Relaxed structures from a DFT study of the aqueous oxidation of the Si-H bond of Si-H on the dimer of a nine-atom cage cut from Si(100) and capped with H (a cluster model of silicon) by H2O2; 3 further explicit waters

They can include metastable forms and fragments. Learned potentials proposed many of the starting structures.

The reactants' complex (22 H, 5 O and 9 Si atoms, singlet), relaxed in B3LYP-D4 in a continuum of water:
36
pbc="F F F"
Si 0.84 1.8 -3.326
Si 0.673 1.98 -0.984
Si -1.59 1.849 -0.369
Si -2.105 -0.348 -1.032
Si -2.437 -0.183 -3.357
Si -0.219 -0.144 -4.128
Si 0.604 -2.03 -2.994
Si -0.08 -1.561 -0.791
H -0.198 -2.771 0.068
Si 1.51 0.002 -0.038
O -1.472 -0.967 2.327
O -1.859 -0.228 3.507
O 0.075 1.644 3.594
O 2.154 -0.122 4.155
O 0.662 -2.306 3.29
H 2.278 1.778 -3.717
H 0.22 2.994 -3.966
H 1.358 3.215 -0.51
H -2.438 2.848 -1.077
H -1.745 2.063 1.095
H -3.262 -0.948 -0.317
H -3.218 1.029 -3.729
H -3.14 -1.375 -3.907
H -0.09 -0.228 -5.61
H 2.078 -2.198 -3.102
H -0.046 -3.257 -3.535
H 1.569 0.111 1.441
H 2.872 -0.336 -0.535
H -0.704 -1.512 2.656
H 2.961 0.029 3.636
H -1.193 0.514 3.526
H 0.229 2.027 2.717
H 0.867 1.085 3.771
H 2.449 -0.14 5.079
H 1.255 -1.58 3.593
H 1.141 -2.736 2.565

The products' complex (22 H, 5 O and 9 Si atoms, singlet), relaxed in B3LYP-D4 in a continuum of water:
36
pbc="F F F"
Si -1.64 -0.624 -3.631
Si 0.182 -1.51 -2.437
Si -0.584 -2.712 -0.569
Si -1.635 -1.004 0.657
Si -3.702 -0.647 -0.407
Si -3.037 0.66 -2.242
Si -1.772 2.294 -1.12
Si -0.346 0.942 0.187
H 1.118 2.099 1.54
Si 1.318 0.221 -1.324
O 2.394 -1.506 2.413
O 0.219 1.652 1.588
O 0.571 0.022 3.768
O 2.634 2.683 1.39
O 4.16 0.463 1.709
H -1.131 0.221 -4.747
H -2.43 -1.736 -4.233
H 1.055 -2.306 -3.346
H -1.498 -3.839 -0.896
H 0.588 -3.257 0.175
H -1.752 -1.295 2.113
H -4.368 -1.922 -0.79
H -4.635 0.127 0.458
H -4.174 1.219 -3.027
H -2.677 3.121 -0.27
H -1.032 3.204 -2.035
H 1.771 1.312 -2.23
H 2.51 -0.339 -0.632
H 1.947 -1.899 1.649
H -0.269 -0.424 3.955
H 1.685 -1.025 2.91
H 0.367 0.651 3.034
H 2.863 3.304 2.098
H 3.231 1.898 1.522
H 3.531 -0.274 1.922
H 4.538 0.225 0.849

An intermediate (22 H, 5 O and 9 Si atoms, singlet), relaxed in B3LYP-D4 in a continuum of water:
36
pbc="F F F"
Si 0.777 -3.145 -2.262
Si 0.39 -0.831 -2.408
Si 1.726 0.206 -0.782
Si 0.743 -0.556 1.217
Si 1.597 -2.734 1.446
Si 0.275 -3.904 -0.099
Si -1.794 -3.001 0.547
Si -1.573 -0.524 0.677
H -2.633 -0.449 1.729
Si -1.791 -0.323 -1.673
O -1.452 1.983 2.026
O -1.564 1.431 0.681
O -0.936 3.432 -0.875
O 0.867 3.334 2.406
O 1.132 4.329 0.101
H -0.08 -3.855 -3.257
H 2.193 -3.439 -2.63
H 0.664 -0.352 -3.795
H 3.162 -0.181 -0.904
H 1.659 1.688 -0.916
H 1.13 0.328 2.356
H 3.065 -2.783 1.19
H 1.372 -3.285 2.815
H 0.467 -5.384 -0.024
H -2.882 -3.565 -0.321
H -2.065 -3.596 1.902
H -2.17 1.015 -2.22
H -2.774 -1.299 -2.221
H 0.013 2.839 2.3
H -2.308 2.43 2.151
H -0.818 3.102 -1.78
H -1.178 2.626 -0.311
H 1.53 2.656 2.609
H 1.107 3.926 1.064
H 1.907 3.948 -0.35
H 0.238 3.934 -0.389
